Relaxed structures from a DFT study of MoCl5 adsorbed on Mo(321) precovered with 10.8 O per nm²

They can include metastable forms and reference structures, such as a clean host or a free molecule. Learned potentials proposed many of the starting structures, and made any amorphous part.

A slab (Cl5Mo67O12), relaxed in rev-vdW-DF2 with the first 30 atoms held:
84
Lattice="9.9571 0 0 -1.9914 11.1768 0 0 0 25" pbc="T T F"
Mo 0 0 6
Mo 7.966 1.863 6
Mo 5.974 3.726 6
Mo 3.983 5.588 6
Mo 1.991 7.451 6
Mo 0 9.314 6
Mo 2.987 0.532 6.841
Mo 0.996 2.395 6.841
Mo 8.961 4.258 6.841
Mo 6.97 6.121 6.841
Mo 4.978 7.983 6.841
Mo 2.987 9.846 6.841
Mo 5.974 1.065 7.683
Mo 3.983 2.927 7.683
Mo 1.991 4.79 7.683
Mo 0 6.653 7.683
Mo 7.966 8.516 7.683
Mo 5.974 10.379 7.683
Mo 8.961 1.597 8.525
Mo 6.97 3.46 8.525
Mo 4.978 5.322 8.525
Mo 2.987 7.185 8.525
Mo 0.996 9.048 8.525
Mo -0.996 10.911 8.525
Mo 3.983 0.266 9.366
Mo 1.991 2.129 9.366
Mo 0 3.992 9.366
Mo 7.966 5.854 9.366
Mo 5.974 7.717 9.366
Mo 3.983 9.58 9.366
Mo 6.969 0.795 10.178
Mo 4.985 2.658 10.204
Mo 2.986 4.532 10.172
Mo 0.993 6.4 10.175
Mo -1.007 8.256 10.177
Mo 6.96 10.124 10.204
Mo 2.022 8.79 11.034
Mo -0.005 10.65 11.033
Mo -0.02 1.354 11.063
Mo 7.958 3.209 11.087
Mo 5.995 5.04 11.084
Mo 4.022 6.908 11.068
Mo 4.953 0.002 11.945
Mo 2.934 1.885 11.872
Mo 0.982 3.776 11.913
Mo 8.938 5.622 11.907
Mo 4.993 9.338 11.915
Mo 6.973 7.438 11.966
Mo 5.98 2.281 12.656
Mo 3.941 4.221 12.692
Mo 2.089 6.132 12.678
Mo 0.086 8.024 12.667
Mo 8.004 9.862 12.71
Mo 7.962 0.559 12.76
Mo 0.931 1.231 13.623
Mo 3.004 8.629 13.607
Mo 0.928 10.513 13.586
Mo 8.927 3.134 13.655
Mo 5.023 6.76 13.693
Mo 6.845 4.711 13.864
O 5.191 3.429 14.129
O 3.268 5.388 14.204
O 1.344 7.286 14.204
O -0.709 9.098 14.209
O 7.228 10.992 14.221
Mo 3.722 1.901 14.449
Mo -0.093 5.762 14.353
Mo 7.975 7.429 14.439
Mo 5.81 9.353 14.452
Mo 1.81 3.748 14.568
Mo 3.694 11.146 14.715
O 2.296 0.596 15.014
O 0.347 2.503 15.046
O 4.352 8.072 15.037
O 2.251 9.86 15.027
O 5.007 1.244 15.85
Cl 7.567 3.043 15.819
O 3.01 3.094 15.842
O 5.082 10.656 15.804
Cl 5.76 5.626 15.956
Mo 8.225 5.338 16.162
Cl 7.225 8.704 16.347
Cl 0.749 5.03 16.576
Cl 8.209 6.323 18.231

A slab (Cl5Mo67O12), relaxed in rev-vdW-DF2 with the first 30 atoms held:
84
Lattice="9.9571 0 0 -1.9914 11.1768 0 0 0 25" pbc="T T F"
Mo 0 0 6
Mo 7.966 1.863 6
Mo 5.974 3.726 6
Mo 3.983 5.588 6
Mo 1.991 7.451 6
Mo 0 9.314 6
Mo 2.987 0.532 6.841
Mo 0.996 2.395 6.841
Mo 8.961 4.258 6.841
Mo 6.97 6.121 6.841
Mo 4.978 7.983 6.841
Mo 2.987 9.846 6.841
Mo 5.974 1.065 7.683
Mo 3.983 2.927 7.683
Mo 1.991 4.79 7.683
Mo 0 6.653 7.683
Mo 7.966 8.516 7.683
Mo 5.974 10.379 7.683
Mo 8.961 1.597 8.525
Mo 6.97 3.46 8.525
Mo 4.978 5.322 8.525
Mo 2.987 7.185 8.525
Mo 0.996 9.048 8.525
Mo -0.996 10.911 8.525
Mo 3.983 0.266 9.366
Mo 1.991 2.129 9.366
Mo 0 3.992 9.366
Mo 7.966 5.854 9.366
Mo 5.974 7.717 9.366
Mo 3.983 9.58 9.366
Mo 6.957 0.818 10.207
Mo 4.979 2.656 10.182
Mo 2.995 4.516 10.201
Mo 0.998 6.393 10.18
Mo -0.998 8.253 10.176
Mo 6.965 10.131 10.174
Mo 2.022 8.789 11.038
Mo 0.011 10.655 11.045
Mo -0.014 1.35 11.067
Mo 7.967 3.188 11.087
Mo 5.997 5.039 11.054
Mo 4.003 6.907 11.066
Mo 4.968 0.033 11.94
Mo 2.943 1.88 11.932
Mo 0.931 3.768 11.946
Mo 8.943 5.61 11.922
Mo 6.97 7.485 11.879
Mo 4.989 9.327 11.914
Mo 7.999 0.509 12.747
Mo 3.993 4.162 12.659
Mo 2.014 6.092 12.677
Mo 0.102 8.002 12.678
Mo 8.013 9.858 12.693
Mo 5.97 2.416 12.771
Mo 6.933 4.906 13.524
Mo 0.925 1.224 13.618
Mo 4.987 6.675 13.606
Mo 3.012 8.647 13.62
Mo 0.981 10.467 13.59
Mo 8.825 3.071 13.887
O 3.261 5.343 14.133
O 7.23 1.64 14.246
O 1.286 7.237 14.202
O -0.686 9.113 14.218
O 7.244 10.94 14.231
Mo 7.93 7.515 14.362
Mo 5.794 0.03 14.539
Mo 1.827 3.742 14.486
Mo -0.211 5.725 14.523
Mo 5.764 9.292 14.486
Mo 3.707 1.825 14.641
O 2.268 0.54 15.012
O 4.352 7.963 15.01
O 2.345 9.892 15.028
O 0.424 2.461 15.1
Cl 5.624 5.207 15.655
O 5.038 1.267 15.848
O 3.209 3.162 15.818
O 5.04 10.458 15.811
Cl 8.098 3.459 16.341
Mo 7.829 5.84 16.274
Cl 1.207 5.128 16.38
Cl 7.125 8.303 16.529
Cl -1.085 6.24 18.256

A slab (Cl5Mo67O12), relaxed in rev-vdW-DF2 with the first 30 atoms held:
84
Lattice="9.9571 0 0 -1.9914 11.1768 0 0 0 25" pbc="T T F"
Mo 0 0 6
Mo 7.966 1.863 6
Mo 5.974 3.726 6
Mo 3.983 5.588 6
Mo 1.991 7.451 6
Mo 0 9.314 6
Mo 2.987 0.532 6.841
Mo 0.996 2.395 6.841
Mo 8.961 4.258 6.841
Mo 6.97 6.121 6.841
Mo 4.978 7.983 6.841
Mo 2.987 9.846 6.841
Mo 5.974 1.065 7.683
Mo 3.983 2.927 7.683
Mo 1.991 4.79 7.683
Mo 0 6.653 7.683
Mo 7.966 8.516 7.683
Mo 5.974 10.379 7.683
Mo 8.961 1.597 8.525
Mo 6.97 3.46 8.525
Mo 4.978 5.322 8.525
Mo 2.987 7.185 8.525
Mo 0.996 9.048 8.525
Mo -0.996 10.911 8.525
Mo 3.983 0.266 9.366
Mo 1.991 2.129 9.366
Mo 0 3.992 9.366
Mo 7.966 5.854 9.366
Mo 5.974 7.717 9.366
Mo 3.983 9.58 9.366
Mo 6.965 0.802 10.17
Mo 4.967 2.671 10.176
Mo 2.963 4.545 10.197
Mo 0.993 6.396 10.181
Mo -0.985 8.247 10.203
Mo 6.984 10.114 10.175
Mo 2.021 8.793 11.038
Mo 0.026 10.667 11.039
Mo -0.004 1.359 11.067
Mo 7.958 3.202 11.088
Mo 5.976 5.03 11.077
Mo 3.994 6.897 11.075
Mo 4.99 0.031 11.919
Mo 2.953 1.908 11.903
Mo 0.957 3.782 11.92
Mo 6.953 7.436 11.935
Mo 5.005 9.329 11.887
Mo 8.89 5.611 11.95
Mo 8.02 0.491 12.71
Mo 5.98 2.346 12.691
Mo 3.957 4.242 12.709
Mo 1.953 6.149 12.747
Mo 0.106 7.957 12.664
Mo 8.051 9.88 12.675
Mo 0.969 1.232 13.627
Mo 4.992 6.756 13.626
Mo 3.063 8.703 13.55
Mo 0.988 10.465 13.589
Mo 8.855 3.057 13.722
Mo 6.762 4.837 13.925
O 7.247 1.636 14.185
O 5.185 3.453 14.178
O 3.164 5.388 14.197
O -0.602 9.134 14.202
O 7.289 10.963 14.212
Mo 8.028 7.56 14.358
Mo 5.847 9.349 14.438
Mo 3.73 1.886 14.509
Mo 1.801 3.746 14.508
Mo -0.412 5.525 14.495
Mo 5.802 0.042 14.598
O 2.312 0.557 15.011
O 4.377 8.082 14.971
O 2.369 9.882 15.004
O 0.337 2.471 15.062
O 4.99 1.207 15.835
O 3.008 3.072 15.839
O 5.085 10.526 15.793
Cl 7.799 3.66 16.036
Cl 5.393 5.598 15.963
Cl 1.152 5.321 16.296
Mo 7.686 6.081 16.313
Cl 7.243 8.539 16.514
Cl 8.807 6.229 18.289

A slab (Cl5Mo67O12), relaxed in rev-vdW-DF2 with the first 30 atoms held:
84
Lattice="9.9571 0 0 -1.9914 11.1768 0 0 0 25" pbc="T T F"
Mo 0 0 6
Mo 7.966 1.863 6
Mo 5.974 3.726 6
Mo 3.983 5.588 6
Mo 1.991 7.451 6
Mo 0 9.314 6
Mo 2.987 0.532 6.841
Mo 0.996 2.395 6.841
Mo 8.961 4.258 6.841
Mo 6.97 6.121 6.841
Mo 4.978 7.983 6.841
Mo 2.987 9.846 6.841
Mo 5.974 1.065 7.683
Mo 3.983 2.927 7.683
Mo 1.991 4.79 7.683
Mo 0 6.653 7.683
Mo 7.966 8.516 7.683
Mo 5.974 10.379 7.683
Mo 8.961 1.597 8.525
Mo 6.97 3.46 8.525
Mo 4.978 5.322 8.525
Mo 2.987 7.185 8.525
Mo 0.996 9.048 8.525
Mo -0.996 10.911 8.525
Mo 3.983 0.266 9.366
Mo 1.991 2.129 9.366
Mo 0 3.992 9.366
Mo 7.966 5.854 9.366
Mo 5.974 7.717 9.366
Mo 3.983 9.58 9.366
Mo 6.988 0.779 10.208
Mo 4.984 2.664 10.172
Mo 2.972 4.527 10.182
Mo 0.977 6.411 10.192
Mo -1.001 8.273 10.211
Mo 6.996 10.093 10.191
Mo 5.984 5.057 11.024
Mo 3.976 6.918 11.033
Mo 0.03 1.306 11.057
Mo 7.999 3.182 11.058
Mo 1.982 8.789 11.063
Mo 0.003 10.652 11.111
Mo 4.938 0.03 11.913
Mo 2.999 1.895 11.924
Mo 0.986 3.755 11.908
Mo 8.953 5.611 11.88
Mo 6.952 7.45 11.915
Mo 4.949 9.307 11.931
Mo 7.982 0.456 12.636
Mo 6.035 2.37 12.662
Mo 4.058 4.248 12.68
Mo 1.986 6.073 12.719
Mo 0.028 7.997 12.761
Mo 8.018 9.83 12.806
Mo 1.017 1.186 13.569
Mo 8.953 2.967 13.571
Mo 6.957 4.891 13.578
Mo 4.91 6.716 13.561
Mo 2.86 8.625 13.593
Mo 0.941 10.611 13.817
O 7.287 1.605 14.156
O 5.37 3.549 14.184
O 3.228 5.345 14.205
O 1.222 7.207 14.244
Mo 5.835 0.002 14.457
Mo 3.946 2.017 14.491
Mo -0.225 5.548 14.463
Mo 5.658 9.246 14.507
Mo 1.864 3.814 14.572
Mo 7.687 7.371 14.673
O 7.602 9.342 14.759
O 8.304 4.212 14.981
O 6.233 6.101 15.018
O 4.25 7.964 14.988
O 2.452 9.908 15.041
Cl -0.143 1.386 15.765
O 5.185 10.49 15.776
O 0.9 4.755 15.859
O -1.077 6.761 15.881
Mo 2.232 1.193 16.143
Cl -0.048 10.019 16.084
Cl 4.942 1.004 16.549
Cl 3.299 3.419 16.472
Cl 2.004 1.15 18.473

A slab (Mo66O12), relaxed in rev-vdW-DF2 with the first 30 atoms held:
78
Lattice="9.9571 0 0 -1.9914 11.1768 0 0 0 25" pbc="T T F"
Mo 0 0 6
Mo 7.966 1.863 6
Mo 5.974 3.726 6
Mo 3.983 5.588 6
Mo 1.991 7.451 6
Mo 0 9.314 6
Mo 2.987 0.532 6.841
Mo 0.996 2.395 6.841
Mo 8.961 4.258 6.841
Mo 6.97 6.121 6.841
Mo 4.978 7.983 6.841
Mo 2.987 9.846 6.841
Mo 5.974 1.065 7.683
Mo 3.983 2.927 7.683
Mo 1.991 4.79 7.683
Mo 0 6.653 7.683
Mo 7.966 8.516 7.683
Mo 5.974 10.379 7.683
Mo 8.961 1.597 8.525
Mo 6.97 3.46 8.525
Mo 4.978 5.322 8.525
Mo 2.987 7.185 8.525
Mo 0.996 9.048 8.525
Mo -0.996 10.911 8.525
Mo 3.983 0.266 9.366
Mo 1.991 2.129 9.366
Mo 0 3.992 9.366
Mo 7.966 5.854 9.366
Mo 5.974 7.717 9.366
Mo 3.983 9.58 9.366
Mo 6.993 0.787 10.216
Mo 4.996 2.67 10.178
Mo 2.983 4.536 10.193
Mo 0.991 6.409 10.199
Mo -1.005 8.256 10.213
Mo 6.988 10.086 10.201
Mo 5.998 5.067 11.05
Mo -0.005 10.627 11.048
Mo 0.031 1.297 11.056
Mo 8.004 3.186 11.071
Mo 3.992 6.924 11.057
Mo 1.987 8.776 11.071
Mo 4.933 0.016 11.911
Mo 2.99 1.894 11.89
Mo 1.003 3.771 11.891
Mo -0.986 5.612 11.9
Mo 6.978 7.456 11.957
Mo 4.953 9.294 11.958
Mo 7.967 0.432 12.673
Mo 6.025 2.383 12.688
Mo 4.101 4.285 12.688
Mo 2.031 6.113 12.745
Mo 0.026 7.978 12.778
Mo 8.01 9.819 12.837
Mo 1.012 1.148 13.477
Mo 8.945 2.902 13.543
Mo 6.977 4.903 13.615
Mo 4.902 6.737 13.619
Mo 2.863 8.645 13.65
Mo 0.983 10.591 13.58
O 7.259 1.59 14.2
O 5.295 3.493 14.24
O 3.311 5.378 14.217
Mo 3.836 1.935 14.317
Mo 1.873 3.62 14.336
O 1.238 7.224 14.275
Mo 5.762 0.093 14.443
Mo -0.2 5.547 14.48
Mo 5.64 9.317 14.599
Mo 7.675 7.395 14.735
O 7.607 9.376 14.815
O 8.366 4.168 14.968
O 4.24 8.007 15.046
O 2.279 10.028 15.033
O 6.246 6.102 15.063
O 1.038 4.549 15.692
O 4.981 10.538 15.832
O -1.049 6.727 15.892
